Relaxed structures from a DFT study of anatase TiO2 with 2 Te for Ti in 8 formula units; one quasi-random cell, stress-free

They can include metastable forms, forms that only their symmetry keeps from distorting, and reference structures, such as a clean host or a free molecule. Many lattices were held, and may come from another functional. Learned potentials proposed many of the starting structures, and made any amorphous part.

A crystal, started in the anatase structure (Ti3TeO8), relaxed in PBEsol with the lattice free:
{"group": "P-1", "cell": {"a": 5.391, "b": 5.425, "c": 10.735, "alpha": 98.26, "beta": 90.71, "gamma": 91.33}, "sites": [["O", "2i", 0.102, 0.5478, 0.7029], ["O", "2i", 0.1244, 0.1678, 0.1487], ["O", "2i", 0.1316, 0.6442, 0.0737], ["O", "2i", 0.1577, 0.0297, 0.623], ["O", "2i", 0.2595, 0.3508, 0.4611], ["O", "2i", 0.3508, 0.9414, 0.2923], ["O", "2i", 0.3615, 0.3335, 0.8472], ["O", "2i", 0.3771, 0.8518, 0.9235], ["Te", "2i", 0.3644, 0.3237, 0.6392], ["Ti", "2i", 0.096, 0.1623, 0.3301], ["Ti", "2i", 0.1117, 0.6051, 0.8927], ["Ti", "2i", 0.3997, 0.8937, 0.1154]]}

A crystal, started in the anatase structure (Ti3TeO8), relaxed in r2SCAN+rVV10 with the lattice free:
{"group": "P-1", "cell": {"a": 5.387, "b": 5.414, "c": 10.745, "alpha": 98.95, "beta": 90.27, "gamma": 91.37}, "sites": [["O", "2i", 0.1003, 0.5355, 0.702], ["O", "2i", 0.1177, 0.168, 0.1485], ["O", "2i", 0.1336, 0.6433, 0.0735], ["O", "2i", 0.1702, 0.0193, 0.6208], ["O", "2i", 0.2501, 0.3535, 0.4644], ["O", "2i", 0.342, 0.946, 0.2926], ["O", "2i", 0.3605, 0.3275, 0.8461], ["O", "2i", 0.3815, 0.8473, 0.9226], ["Te", "2i", 0.3627, 0.3196, 0.6362], ["Ti", "2i", 0.0897, 0.1667, 0.3304], ["Ti", "2i", 0.1147, 0.6023, 0.8929], ["Ti", "2i", 0.3989, 0.8954, 0.1163]]}

A crystal, started in the anatase structure (Ti3TeO8), relaxed in LDA with the lattice free:
{"group": "P-1", "cell": {"a": 5.315, "b": 5.362, "c": 10.67, "alpha": 98.46, "beta": 90.52, "gamma": 91.13}, "sites": [["O", "2i", 0.1025, 0.5441, 0.7027], ["O", "2i", 0.1247, 0.1671, 0.1498], ["O", "2i", 0.1325, 0.643, 0.0735], ["O", "2i", 0.1676, 0.0243, 0.6199], ["O", "2i", 0.2593, 0.3535, 0.4613], ["O", "2i", 0.3451, 0.9392, 0.2936], ["O", "2i", 0.3625, 0.3315, 0.845], ["O", "2i", 0.3765, 0.8521, 0.9239], ["Te", "2i", 0.3742, 0.3225, 0.6388], ["Ti", "2i", 0.0901, 0.1652, 0.3324], ["Ti", "2i", 0.1155, 0.599, 0.8914], ["Ti", "2i", 0.3917, 0.9007, 0.1157]]}
